Relaxed crystal structures

Sr2La2As3 (R-3m), relaxed in r2SCAN+rVV10:
{"group": "R-3m", "cell": {"a": 4.428, "c": 43.683}, "sites": [["As", "3a", 0, 0, 0], ["As", "6c", 0, 0, 0.2526], ["Sr", "6c", 0, 0, 0.1181], ["La", "6c", 0, 0, 0.3737]]}

Ba2La2As3 (R-3m), relaxed in r2SCAN+rVV10:
{"group": "R-3m", "cell": {"a": 4.487, "c": 44.82}, "sites": [["As", "3a", 0, 0, 0], ["As", "6c", 0, 0, 0.2555], ["Ba", "6c", 0, 0, 0.1182], ["La", "6c", 0, 0, 0.3721]]}

Sr2La2As3 (R-3m), relaxed in r2SCAN+rVV10:
{"group": "R-3m", "cell": {"a": 4.44, "c": 42.352}, "sites": [["As", "3a", 0, 0, 0], ["As", "6c", 0, 0, 0.2503], ["Sr", "6c", 0, 0, 0.1214], ["La", "6c", 0, 0, 0.3749]]}

Ba2LaCu4 (R-3m), relaxed in r2SCAN+rVV10:
{"group": "R-3m", "cell": {"a": 4.371, "c": 35.883}, "sites": [["La", "3a", 0, 0, 0], ["Ba", "6c", 0, 0, 0.1091], ["Cu", "6c", 0, 0, 0.2837], ["Cu", "6c", 0, 0, 0.3829]]}

Ba2LaCu2Si2 (R-3m), relaxed in r2SCAN+rVV10:
{"group": "R-3m", "cell": {"a": 4.297, "c": 38.658}, "sites": [["La", "3a", 0, 0, 0], ["Ba", "6c", 0, 0, 0.1086], ["Si", "6c", 0, 0, 0.2813], ["Cu", "6c", 0, 0, 0.3844]]}

Ba2YCu2Si2 (R-3m), relaxed in r2SCAN+rVV10:
{"group": "R-3m", "cell": {"a": 4.249, "c": 37.393}, "sites": [["Y", "3a", 0, 0, 0], ["Ba", "6c", 0, 0, 0.1069], ["Si", "6c", 0, 0, 0.2855], ["Cu", "6c", 0, 0, 0.378]]}

Ba2CaCu2Si2 (R-3m), relaxed in r2SCAN+rVV10:
{"group": "R-3m", "cell": {"a": 4.217, "c": 38.619}, "sites": [["Ca", "3a", 0, 0, 0], ["Ba", "6c", 0, 0, 0.1078], ["Si", "6c", 0, 0, 0.2812], ["Cu", "6c", 0, 0, 0.3827]]}

Ba2CaCu2Si2 (R-3m), no spin, relaxed in r2SCAN+rVV10:
{"group": "R-3m", "cell": {"a": 4.214, "c": 38.81}, "sites": [["Ca", "3a", 0, 0, 0], ["Ba", "6c", 0, 0, 0.1074], ["Cu", "6c", 0, 0, 0.2841], ["Si", "6c", 0, 0, 0.3853]]}

Ba2CaCu2Si2 (R-3m), relaxed in r2SCAN+rVV10:
{"group": "R-3m", "cell": {"a": 4.203, "c": 38.225}, "sites": [["Ca", "3a", 0, 0, 0], ["Ba", "6c", 0, 0, 0.1099], ["Cu", "6c", 0, 0, 0.283], ["Si", "6c", 0, 0, 0.3863]]}

Ba2CaCu2Si2 (R-3m), relaxed in rev-vdW-DF2:
{"group": "R-3m", "cell": {"a": 4.237, "c": 37.997}, "sites": [["Ca", "3a", 0, 0, 0], ["Ba", "6c", 0, 0, 0.1083], ["Cu", "6c", 0, 0, 0.2845], ["Si", "6c", 0, 0, 0.3855]]}

Ba2YCu2Si2 (R-3m), relaxed in rev-vdW-DF2:
{"group": "R-3m", "cell": {"a": 4.261, "c": 36.816}, "sites": [["Y", "3a", 0, 0, 0], ["Ba", "6c", 0, 0, 0.1081], ["Si", "6c", 0, 0, 0.2852], ["Cu", "6c", 0, 0, 0.378]]}

Ba2CaCu2Si2 (Immm), relaxed in r2SCAN+rVV10:
{"group": "Immm", "cell": {"a": 4.682, "b": 4.246, "c": 18.733}, "sites": [["Ca", "2a", 0, 0, 0], ["Cu", "4i", 0, 0, 0.4357], ["Si", "4j", 0.5, 0, 0.1164], ["Ba", "4j", 0.5, 0, 0.3194]]}

Ba2CaCu2Si2 (P-3m1), relaxed in r2SCAN+rVV10:
{"group": "P-3m1", "cell": {"a": 4.206, "c": 12.954}, "sites": [["Ca", "1a", 0, 0, 0], ["Ba", "2c", 0, 0, 0.3229], ["Cu", "2d", "1/3", "2/3", 0.1481], ["Si", "2d", "1/3", "2/3", 0.8441]]}

Ba2CaCu2Si2 (P-3m1), relaxed in r2SCAN+rVV10:
{"group": "P-3m1", "cell": {"a": 4.204, "c": 12.668}, "sites": [["Ca", "1a", 0, 0, 0], ["Ba", "2c", 0, 0, 0.331], ["Cu", "2d", "1/3", "2/3", 0.1515], ["Si", "2d", "1/3", "2/3", 0.8405]]}
